Relaxed structures from a DFT study of interstitial C near the interface of SiO2 on 4H-SiC(1-100)

They can include metastable forms and reference structures, such as a clean host or a free molecule. Learned potentials proposed many of the starting structures, and made any amorphous part.

A periodic cell (C81H4O69Si112, charge +4), relaxed in r2SCAN:
266
Lattice="12.3112 0 0 0 10.0772 0 -0.1149 0.7693 25.09" pbc="T T T"
Si 7.626 5.127 0.141
Si 4.537 5.268 0.145
C 7.818 7.036 0.135
C 4.635 7.182 0.136
H 3.034 10.023 0.139
C 1.499 7.177 0.217
Si 10.752 5.1 0.306
Si 1.492 5.288 0.286
C 10.747 6.997 0.308
C 6.086 4.569 1.047
Si 0.003 2.649 1.134
Si 6.112 2.683 1.11
Si 3.039 2.788 1.093
C 9.159 4.526 1.114
Si 3.066 7.764 1.107
Si 6.163 7.778 1.058
C 9.227 9.646 1.143
C 6.191 9.65 1.135
Si 9.215 2.679 1.181
C -0.002 4.539 1.16
C 3.048 4.677 1.178
Si -0.005 7.778 1.17
Si 9.227 7.782 1.212
C 3.054 9.632 1.167
C 12.253 9.643 1.169
Si 1.515 0.205 2.019
Si 4.598 0.21 1.974
Si 7.698 0.176 2.044
C 1.547 2.097 2.023
C 4.564 2.108 1.995
C 7.672 2.069 2.019
Si 10.751 0.188 2.075
C 10.764 2.078 2.056
C 6.156 7.107 2.847
Si 6.109 5.208 2.86
Si 9.189 5.19 2.898
Si 12.281 5.205 2.926
Si 3.04 5.253 2.93
C 3.052 7.137 2.904
C 9.221 7.084 2.929
C 12.287 7.106 2.924
Si 1.517 2.724 3.8
Si 4.575 2.717 3.781
Si 7.711 2.688 3.759
Si 10.765 2.698 3.814
C 1.506 4.614 3.84
C 4.591 4.614 3.829
C 7.634 4.571 3.806
C 10.728 4.585 3.809
Si 4.589 7.75 3.752
Si 7.677 7.693 3.8
Si 10.762 7.731 3.832
Si 1.516 7.767 3.809
C 4.576 9.623 3.761
C 7.719 9.567 3.805
C 10.758 9.617 3.838
C 1.516 9.653 3.808
C 6.169 1.954 4.511
Si 6.144 10.167 4.535
Si -0.015 0.196 4.716
Si 3.05 0.213 4.685
Si 9.235 0.158 4.721
C -0.014 2.092 4.71
C 3.06 2.111 4.715
C 9.222 2.062 4.711
Si 7.623 5.172 5.603
Si 10.721 5.223 5.587
Si 1.457 5.279 5.605
Si 4.482 5.316 5.577
C 7.648 7.093 5.599
C 10.75 7.106 5.6
C 1.507 7.169 5.601
C 4.591 7.197 5.571
Si 6.493 1.869 6.273
Si -0.031 2.732 6.483
Si 9.289 2.699 6.486
Si 2.936 2.812 6.455
C 9.178 4.581 6.495
C 12.244 4.619 6.503
C 2.987 4.677 6.504
Si 9.224 7.706 6.494
Si 3.044 7.801 6.497
Si 6.138 7.772 6.473
Si 12.276 7.764 6.509
C -0.009 9.648 6.496
C 9.267 9.583 6.49
C 3.069 9.708 6.482
C 6.19 9.8 6.452
C 5.947 4.614 6.562
C 5.577 3.248 6.777
Si 4.587 0.254 7.369
C 7.86 1.958 7.424
C 1.488 2.118 7.38
C 10.79 2.095 7.408
C 4.552 2.376 7.354
Si 1.505 10.303 7.393
Si 10.787 10.27 7.41
Si 7.83 10.173 7.46
Si 9.195 5.242 8.28
Si 3.008 5.292 8.312
Si 6.065 5.321 8.335
Si 12.241 5.258 8.295
C 9.203 7.13 8.278
C 12.265 7.149 8.293
C 3.049 7.18 8.278
C 6.133 7.198 8.254
C 7.621 4.623 9.097
C 4.598 9.703 9.12
Si 1.464 2.746 9.159
Si 7.665 2.731 9.151
Si 10.756 2.735 9.204
Si 4.549 2.823 9.206
C 1.465 4.632 9.173
C 10.707 4.623 9.226
C 4.563 4.685 9.231
Si 1.494 7.788 9.179
Si 4.597 7.8 9.164
Si 7.685 7.759 9.193
Si 10.726 7.767 9.205
C 7.691 9.633 9.201
C 1.5 9.676 9.167
C 10.758 9.66 9.191
C 3.026 2.098 9.951
C 6.095 2.118 9.963
C 9.192 2.109 10.05
Si 3.044 10.279 10.043
Si 6.13 10.309 10.028
C -0.026 2.129 10.137
Si -0.025 10.301 10.118
Si 9.236 10.294 10.094
Si 7.622 5.264 10.873
C 1.505 7.168 10.949
C 4.651 7.184 10.947
Si 1.462 5.279 10.955
Si 10.717 5.281 11.041
C 7.668 7.154 10.958
C 10.699 7.171 11.007
Si 4.612 5.294 11.053
Si 6.042 2.722 11.745
Si 3.015 2.753 11.668
Si 9.226 2.702 11.82
C 3.008 4.637 11.786
C 9.09 4.588 11.814
Si 3.089 7.749 11.809
Si -0.043 7.794 11.842
C 3.069 9.618 11.81
C 6.137 9.726 11.784
C 6.185 4.593 11.887
Si 6.166 7.846 11.863
Si 9.17 7.837 11.909
C -0.025 9.656 11.903
C 9.224 9.717 11.869
Si -0.025 2.79 11.963
C 12.248 4.679 11.956
C 4.502 2.133 12.62
C 1.595 2.077 12.697
C 7.586 2.151 12.668
Si 1.558 10.245 12.736
Si 4.582 10.318 12.692
Si 7.658 10.345 12.718
C 10.722 2.108 12.756
Si 10.767 10.307 12.843
O 8.692 4.956 13.165
O 3.274 6.969 13.248
O 12.213 7.133 13.332
Si 2.967 5.385 13.51
O 6.371 7.516 13.473
O 8.954 7.562 13.523
Si 7.127 4.505 13.565
Si 0.05 5.54 13.664
H 10.653 2.505 13.781
O 7.348 2.873 13.884
O 2.11 2.562 13.974
H 4.626 9.847 14.088
Si 3.756 2.815 14.182
O 1.537 5.289 14.229
O 1.731 9.712 14.241
O 7.606 9.726 14.215
O 3.995 4.442 14.348
Si 7.643 8.093 14.379
O 10.818 9.831 14.39
O 11.335 5.092 14.808
O 6.628 5.143 14.906
O 4.212 2.09 15.512
Si 1.754 8.994 15.703
O 2.788 7.738 15.76
Si 11.177 9.398 15.932
O 7.629 7.793 15.953
O 0.227 8.51 15.964
O 11.002 3.086 16.445
Si 11.31 4.676 16.385
Si 6.092 5.172 16.448
O 5.06 6.416 16.49
O 9.935 8.646 16.595
O 11.494 0.603 16.832
O 2.267 10.103 16.773
Si 3.97 7.53 16.872
Si 4.189 2.839 16.963
O 5.481 3.782 16.99
O 2.942 3.861 17.082
O 0.438 4.931 17.114
O 10.106 5.452 17.104
O 4.605 9.028 17.133
O 7.414 5.273 17.309
Si 8.495 8.335 17.265
Si 11.682 2.035 17.478
O 0.923 2.424 17.704
Si 1.516 3.928 17.824
Si 3.566 10.151 17.762
O 4.154 1.572 17.968
O 7.755 9.63 17.95
Si 8.797 5.531 18.051
O 3.224 7.1 18.249
O 8.672 7.142 18.38
O 11.017 2.163 18.938
O 8.901 4.364 19.188
O 3.153 9.591 19.228
O 1.782 4.342 19.361
Si 8.011 10.2 19.478
Si 3.309 8.013 19.586
O 9.588 9.785 19.591
O 7.882 1.772 19.769
O 4.793 7.775 20.181
Si 8.559 3.215 20.312
O 11.685 8.136 20.331
Si 11.274 2.155 20.536
O 2.08 7.596 20.527
O 7.026 9.3 20.467
Si 10.681 9.372 20.694
Si 1.189 4.326 20.857
O 0.193 3.069 21.037
Si 6.119 8.056 21.04
O 11.541 10.704 21.034
O 9.89 2.755 21.125
O 0.371 5.719 21.088
Si 0.591 7.323 21.067
O 6.943 6.659 21.217
O 7.755 4.127 21.44
O 2.44 4.131 21.919
O 9.685 8.965 21.916
Si 7.775 5.598 22.117
O 9.227 6.376 22.351
O 5.561 8.323 22.546
O 0.56 7.893 22.589
Si 9.365 7.854 22.98
O 2.955 8.913 23.092
Si 2.751 4.492 23.449
Si 1.418 8.782 23.599
Si 4.497 8.914 23.57
O 4.101 5.407 23.742
O 7.289 5.444 23.686
O 0.816 10.307 23.678
O 4.96 10.486 23.728
O 7.662 0.887 23.835
O 10.528 0.853 23.859
O 1.47 5.408 23.894
O 8.032 8.25 23.918
H 10.696 5.449 23.989
O 10.582 8.144 24.06
Si 12.015 1.044 24.521
Si 6.181 1.113 24.507
Si 9.099 1.201 24.539
O 2.871 3.256 24.553
O 5.967 2.718 24.73
O -0.072 2.66 24.752
O 9.119 2.819 24.773

A periodic cell (C81H4O69Si112), relaxed in r2SCAN:
266
Lattice="12.3112 0 0 0 10.0772 0 -0.1149 0.7693 25.09" pbc="T T T"
Si 7.63 5.185 0.184
Si 4.537 5.298 0.171
C 7.766 7.09 0.203
C 1.499 7.202 0.237
C 4.612 7.21 0.156
H 3.051 10.053 0.186
Si 10.758 5.165 0.336
Si 1.488 5.312 0.307
C 10.749 7.057 0.362
Si 6.103 2.71 1.132
Si 12.299 2.668 1.144
Si 3.035 2.8 1.117
C 6.082 4.596 1.051
C 9.164 4.56 1.116
Si 3.064 7.784 1.132
Si 6.168 7.794 1.056
Si 9.196 2.715 1.211
C -0.005 4.556 1.163
C 3.042 4.695 1.181
Si 9.222 7.781 1.191
Si 12.287 7.782 1.176
C 3.053 9.65 1.208
C 6.171 9.676 1.167
C 9.197 9.674 1.181
C 12.244 9.659 1.193
Si 4.6 0.223 2.039
C 1.53 2.105 2.013
C 4.559 2.12 2.001
C 7.646 2.104 2.05
Si 1.509 0.213 2.053
Si 7.668 0.208 2.1
Si 10.731 0.203 2.095
C 10.75 2.099 2.065
Si 6.12 5.24 2.872
Si 9.192 5.237 2.901
Si 12.284 5.226 2.934
Si 3.049 5.272 2.944
C 6.154 7.139 2.857
C 9.216 7.132 2.939
C 12.289 7.125 2.933
C 3.06 7.16 2.922
Si 1.501 2.73 3.787
Si 4.577 2.731 3.79
Si 7.675 2.73 3.8
Si 10.748 2.72 3.827
C 1.506 4.616 3.825
C 4.591 4.618 3.801
C 7.662 4.614 3.784
C 10.733 4.609 3.809
Si 1.514 7.779 3.818
Si 4.609 7.779 3.79
Si 7.674 7.768 3.806
Si 10.753 7.751 3.831
C 1.52 9.664 3.837
C 4.601 9.666 3.828
C 10.742 9.638 3.855
C 7.658 9.653 3.862
Si -0.02 0.198 4.721
Si 9.203 0.195 4.733
C 3.024 2.122 4.672
C 6.143 2.124 4.664
C 9.209 2.094 4.71
C 12.284 2.097 4.703
Si 3.087 0.217 4.763
Si 6.094 0.221 4.774
Si 10.74 5.232 5.593
Si 1.466 5.253 5.59
Si 4.593 5.25 5.57
Si 7.706 5.253 5.559
C 1.473 7.114 5.585
C 4.602 7.124 5.572
C 7.713 7.112 5.567
C 10.75 7.124 5.608
Si 2.982 2.839 6.387
Si 6.191 2.839 6.376
C 6.167 4.686 6.449
Si 9.213 2.705 6.486
Si 12.278 2.706 6.479
C 9.215 4.593 6.483
C 12.264 4.594 6.498
C 3.013 4.689 6.479
Si 3.017 7.657 6.473
Si 6.181 7.66 6.465
Si 9.22 7.754 6.49
Si 12.274 7.753 6.502
C 2.968 9.494 6.489
C 6.216 9.496 6.491
C 9.222 9.643 6.509
C 12.277 9.642 6.504
C 4.59 1.26 6.748
C 1.525 2.083 7.342
C 7.641 2.082 7.338
C 4.591 2.509 7.298
C 10.753 2.088 7.4
Si 4.592 9.773 7.41
Si 1.508 10.245 7.385
Si 7.675 10.245 7.382
Si 10.754 10.268 7.402
Si 3.044 5.224 8.299
Si 6.136 5.225 8.251
Si 9.212 5.224 8.264
Si 12.263 5.222 8.283
C -0.035 7.116 8.29
C 3.059 7.097 8.293
C 6.152 7.096 8.268
C 9.213 7.119 8.271
Si 1.494 2.685 9.124
Si 7.662 2.694 9.118
Si 4.596 2.771 9.138
C 7.662 4.58 9.107
Si 10.754 2.709 9.189
C 1.488 4.574 9.159
C 4.611 4.634 9.211
C 10.729 4.6 9.215
Si 4.625 7.644 9.212
Si 1.513 7.736 9.166
Si 7.681 7.741 9.165
Si 10.733 7.744 9.19
C 4.599 9.501 9.219
C 1.5 9.625 9.172
C 7.686 9.628 9.161
C 10.758 9.632 9.184
C 3.065 2.028 9.908
C 6.103 2.049 9.954
C 9.196 2.07 10.023
Si 3.062 10.2 10.026
Si 6.13 10.236 10.011
C -0.011 2.089 10.11
Si -0.024 10.263 10.097
Si 9.221 10.265 10.06
Si 1.483 5.223 10.929
Si 7.65 5.221 10.856
C 1.519 7.115 10.945
Si 4.65 5.21 11.028
Si 10.72 5.249 11.024
C 4.667 7.079 10.995
C 7.683 7.121 10.952
C 10.714 7.141 11.002
Si 3.037 2.68 11.619
Si 6.07 2.655 11.722
Si 9.211 2.674 11.797
C 3.028 4.567 11.764
C 9.124 4.55 11.784
Si 3.103 7.683 11.807
Si -0.03 7.753 11.822
C 3.071 9.555 11.818
C 6.143 9.662 11.785
Si -0.014 2.744 11.931
C 6.214 4.527 11.872
C -0.047 4.639 11.936
Si 6.18 7.788 11.86
Si 9.18 7.805 11.889
C -0.021 9.615 11.895
C 9.224 9.682 11.851
C 4.517 2.073 12.6
C 7.609 2.099 12.638
C 1.61 2.033 12.654
C 10.736 2.076 12.72
Si 1.564 10.209 12.705
Si 4.593 10.26 12.672
Si 7.655 10.313 12.691
Si 10.762 10.281 12.806
O 8.703 4.929 13.159
O 3.252 6.908 13.261
O 12.241 7.092 13.325
Si 7.161 4.43 13.537
Si 2.973 5.313 13.474
O 6.391 7.481 13.486
O 8.981 7.55 13.524
Si 0.07 5.493 13.627
H 10.666 2.474 13.742
O 7.314 2.816 13.893
O 2.124 2.507 13.953
Si 3.767 2.759 14.135
H 4.628 9.807 14.079
O 1.546 5.217 14.216
O 1.712 9.709 14.238
O 7.621 9.708 14.208
O 4.001 4.388 14.339
Si 7.665 8.078 14.357
O 10.821 9.821 14.38
O 11.361 5.081 14.806
O 6.652 5.104 14.878
O 4.2 2.064 15.502
Si 1.752 8.991 15.682
O 2.786 7.734 15.756
O 7.651 7.798 15.949
Si 11.183 9.404 15.91
O 0.228 8.509 15.979
Si 11.321 4.679 16.373
Si 6.106 5.156 16.396
O 11.008 3.091 16.462
O 5.073 6.407 16.456
O 9.95 8.667 16.616
O 11.511 0.611 16.817
Si 3.986 7.523 16.841
O 2.273 10.094 16.763
Si 4.191 2.834 16.928
O 5.481 3.779 16.97
O 2.949 3.859 17.09
O 0.44 4.93 17.132
O 10.113 5.454 17.096
O 4.62 9.025 17.102
O 7.411 5.27 17.293
Si 8.501 8.346 17.258
Si 11.692 2.034 17.48
O 0.932 2.425 17.714
Si 3.581 10.147 17.733
Si 1.526 3.93 17.834
O 4.163 1.571 17.949
Si 8.794 5.533 18.033
O 7.768 9.637 17.967
O 3.256 7.095 18.229
O 8.673 7.143 18.367
O 11.031 2.155 18.942
O 8.898 4.365 19.169
O 3.179 9.589 19.202
O 1.8 4.344 19.37
Si 8.02 10.208 19.502
Si 3.335 8.009 19.568
O 9.598 9.799 19.608
O 7.892 1.789 19.789
O 4.82 7.778 20.151
Si 8.563 3.248 20.332
O 11.695 8.162 20.345
Si 11.284 2.166 20.543
O 2.088 7.596 20.482
O 7.018 9.32 20.476
Si 10.675 9.38 20.737
Si 1.205 4.348 20.873
O 0.206 3.085 21.023
O 11.544 10.721 21.045
O 9.907 2.788 21.118
O 0.381 5.74 21.067
Si 0.609 7.347 21.076
Si 6.113 8.072 21.071
O 6.935 6.678 21.235
O 7.783 4.181 21.447
O 2.445 4.162 21.936
O 9.669 8.989 21.932
Si 7.802 5.654 22.162
O 9.241 6.438 22.346
O 5.495 8.349 22.533
O 0.617 7.913 22.577
Si 9.373 7.907 23.061
O 2.94 8.977 23.109
Si 2.751 4.527 23.483
Si 1.411 8.808 23.644
Si 4.477 8.942 23.615
O 4.101 5.439 23.749
O 7.31 5.484 23.712
O 0.774 10.322 23.683
O 4.969 10.508 23.739
O 7.647 0.914 23.863
O 10.497 0.877 23.89
O 1.466 5.442 23.897
O 7.998 8.258 23.898
H 10.703 5.516 24.017
O 10.653 8.145 24.034
Si 6.172 1.133 24.56
Si 11.987 1.054 24.562
Si 9.074 1.221 24.6
O 2.866 3.28 24.559
O 5.96 2.745 24.742
O -0.095 2.675 24.753
O 9.093 2.845 24.799

A periodic cell (C81H4O69Si112, net moment 2 μB), relaxed in r2SCAN:
266
Lattice="12.3112 0 0 0 10.0772 0 -0.1149 0.7693 25.09" pbc="T T T"
C 4.602 7.186 0.145
Si 7.617 5.162 0.177
Si 4.527 5.272 0.162
C 7.756 7.067 0.194
C 1.487 7.176 0.226
H 3.034 10.021 0.163
Si 10.735 5.137 0.327
Si 1.475 5.286 0.295
C 10.736 7.029 0.358
C 6.071 4.571 1.045
Si 6.159 7.768 1.045
Si 12.286 2.644 1.137
Si 6.092 2.687 1.129
Si 3.023 2.775 1.107
C 9.143 4.536 1.119
C 12.287 4.528 1.142
Si 3.053 7.755 1.119
Si 9.177 2.692 1.216
C 3.031 4.669 1.169
Si 9.209 7.754 1.185
Si 12.275 7.754 1.168
C 3.039 9.623 1.188
C 9.187 9.649 1.168
C 12.227 9.632 1.178
C 6.163 9.651 1.151
Si 1.492 0.186 2.025
Si 4.588 0.197 2.013
C 1.519 2.077 2.007
C 4.546 2.096 1.994
Si 7.661 0.185 2.08
Si 10.718 0.181 2.084
C 7.628 2.082 2.061
C 10.737 2.075 2.06
C 6.145 7.11 2.845
Si 3.038 5.242 2.933
Si 6.103 5.211 2.869
Si 9.17 5.207 2.906
Si 12.263 5.193 2.911
C 3.05 7.13 2.909
C 9.203 7.104 2.936
C 12.277 7.094 2.926
Si 1.499 2.694 3.789
Si 4.563 2.703 3.789
Si 7.644 2.702 3.823
Si 10.733 2.697 3.823
C 1.483 4.583 3.787
C 4.58 4.594 3.804
C 7.634 4.589 3.8
C 10.716 4.585 3.799
Si 1.505 7.738 3.808
Si 4.601 7.743 3.777
Si 7.662 7.731 3.801
Si 10.742 7.727 3.824
C 1.49 9.624 3.805
C 4.592 9.633 3.796
C 7.664 9.621 3.837
C 10.729 9.616 3.843
Si 3.038 0.165 4.683
Si 6.12 0.189 4.699
Si 9.198 0.179 4.727
Si 12.274 0.176 4.712
C 3.027 2.059 4.67
C 6.106 2.085 4.689
C 9.193 2.077 4.713
C 12.273 2.074 4.698
Si 1.459 5.211 5.545
Si 4.573 5.221 5.589
Si 7.65 5.219 5.587
Si 10.723 5.219 5.579
C 1.5 7.104 5.588
C 4.602 7.117 5.57
C 7.673 7.109 5.578
C 10.742 7.111 5.598
Si 3.02 2.675 6.436
C 2.981 4.571 6.385
Si 6.109 2.692 6.471
Si 9.201 2.705 6.49
Si 12.265 2.699 6.475
C 6.105 4.595 6.517
C 9.2 4.595 6.481
C 12.248 4.588 6.479
Si 3.052 7.714 6.472
Si 9.209 7.742 6.486
Si 12.276 7.733 6.492
Si 6.15 7.757 6.454
C 3.029 9.593 6.464
C 6.14 9.624 6.462
C 9.208 9.63 6.5
C 12.274 9.622 6.49
C 4.566 1.975 7.258
Si 4.581 10.19 7.327
C 1.486 2.064 7.353
C 7.656 2.082 7.358
C 10.742 2.085 7.395
Si 1.502 10.242 7.372
Si 7.669 10.266 7.372
Si 10.747 10.263 7.393
Si 2.86 5.187 8.141
C 6.206 7.19 8.226
Si 9.256 5.232 8.268
Si 12.228 5.218 8.272
Si 6.311 5.332 8.256
C -0.035 7.11 8.28
C 3.067 7.068 8.266
C 9.231 7.128 8.269
C 4.188 4.243 8.86
Si 4.512 2.493 9.017
Si 1.467 2.676 9.131
Si 7.663 2.721 9.127
C 1.413 4.572 9.148
C 7.761 4.601 9.133
C 4.594 9.586 9.129
Si 10.748 2.713 9.188
C 10.739 4.603 9.215
Si 1.52 7.723 9.151
Si 4.647 7.672 9.177
Si 7.709 7.784 9.163
Si 10.745 7.754 9.184
C 1.495 9.601 9.151
C 10.759 9.64 9.176
C 7.691 9.66 9.155
C 5.095 5.014 9.549
C 3.003 1.968 9.941
C 6.084 2.104 9.964
C 9.194 2.087 10.031
Si 3.042 10.175 10.03
Si 6.132 10.273 10.007
C -0.026 2.088 10.113
Si -0.022 10.264 10.088
Si 9.227 10.287 10.056
Si 1.518 5.247 10.913
Si 7.688 5.253 10.898
C 1.541 7.136 10.939
Si 10.75 5.264 11.02
C 4.685 7.217 11.045
C 7.694 7.159 10.952
C 10.731 7.158 10.995
Si 4.774 5.362 11.273
Si 3.063 2.71 11.608
Si 6.082 2.718 11.747
Si 9.233 2.698 11.8
C 3.08 4.609 11.757
C 9.172 4.575 11.81
Si 3.106 7.733 11.832
Si -0.012 7.769 11.816
C 3.072 9.586 11.831
C 6.165 9.722 11.785
C 9.24 9.703 11.845
Si -0.001 2.764 11.928
C -0.015 4.657 11.928
Si 9.199 7.828 11.886
Si 6.208 7.866 11.875
C -0.006 9.633 11.89
C 6.304 4.583 12.021
C 4.53 2.111 12.609
C 1.629 2.076 12.652
C 7.634 2.133 12.652
C 10.754 2.095 12.724
Si 1.571 10.251 12.703
Si 4.605 10.3 12.669
Si 7.68 10.351 12.69
Si 10.778 10.3 12.797
O 8.823 4.912 13.215
O 3.246 6.926 13.273
O -0.056 7.107 13.318
Si 2.967 5.332 13.487
O 6.411 7.527 13.497
O 8.998 7.566 13.52
Si 7.285 4.427 13.627
Si 0.077 5.507 13.623
H 10.679 2.488 13.748
O 7.4 2.805 13.943
O 2.127 2.546 13.958
Si 3.771 2.79 14.141
H 4.642 9.84 14.073
O 1.546 5.231 14.231
O 7.653 9.739 14.206
O 1.713 9.754 14.239
O 4.011 4.419 14.349
Si 7.693 8.109 14.362
O 10.831 9.83 14.368
O 11.365 5.095 14.8
O 6.773 5.111 14.966
O 4.202 2.088 15.505
O 2.798 7.769 15.742
Si 1.76 9.021 15.675
Si 11.198 9.419 15.897
O 7.677 7.816 15.953
O 0.241 8.522 15.968
Si 11.3 4.69 16.364
Si 6.115 5.186 16.439
O 5.076 6.433 16.428
O 10.998 3.101 16.458
O 9.97 8.69 16.616
O 11.532 0.627 16.797
Si 3.995 7.551 16.827
O 2.273 10.117 16.767
Si 4.181 2.86 16.93
O 5.471 3.805 16.979
O 2.934 3.883 17.073
O 0.41 4.949 17.143
O 10.061 5.45 17.055
O 4.625 9.053 17.102
Si 8.527 8.364 17.262
O 7.346 5.331 17.432
Si 11.69 2.046 17.472
O 0.926 2.446 17.712
Si 3.582 10.169 17.736
Si 1.514 3.953 17.825
O 4.151 1.598 17.954
O 7.777 9.649 17.965
Si 8.793 5.556 18.058
O 3.262 7.113 18.211
O 8.723 7.172 18.38
O 11.025 2.144 18.934
O 8.939 4.376 19.18
O 3.182 9.601 19.203
O 1.806 4.358 19.36
Si 8.022 10.215 19.501
Si 3.334 8.018 19.557
O 9.597 9.806 19.613
O 7.896 1.797 19.783
O 4.818 7.782 20.143
Si 8.574 3.25 20.328
O 11.693 8.157 20.332
Si 11.286 2.157 20.535
O 2.084 7.596 20.464
O 7.017 9.323 20.473
Si 10.677 9.376 20.734
Si 1.207 4.343 20.86
O 0.21 3.079 21.003
O 11.549 10.714 21.042
O 9.912 2.78 21.119
O 0.38 5.734 21.057
Si 0.606 7.34 21.06
Si 6.113 8.071 21.062
O 6.934 6.676 21.225
O 7.781 4.177 21.437
O 2.444 4.147 21.923
O 9.673 8.978 21.93
Si 7.796 5.648 22.153
O 9.237 6.427 22.337
O 5.493 8.338 22.526
O 0.609 7.897 22.564
Si 9.371 7.893 23.055
O 2.931 8.955 23.101
Si 2.745 4.504 23.473
Si 1.401 8.787 23.634
Si 4.468 8.923 23.605
O 4.096 5.413 23.74
O 7.302 5.471 23.702
O 0.765 10.301 23.674
O 4.953 10.491 23.731
O 7.636 0.894 23.847
O 10.483 0.863 23.875
O 1.459 5.418 23.885
O 7.995 8.241 23.893
H 10.661 5.49 24.007
O 10.649 8.126 24.032
Si 11.973 1.03 24.549
Si 6.162 1.113 24.546
O 2.856 3.255 24.549
Si 9.06 1.2 24.588
O -0.107 2.65 24.747
O 5.953 2.723 24.738
O 9.07 2.822 24.803
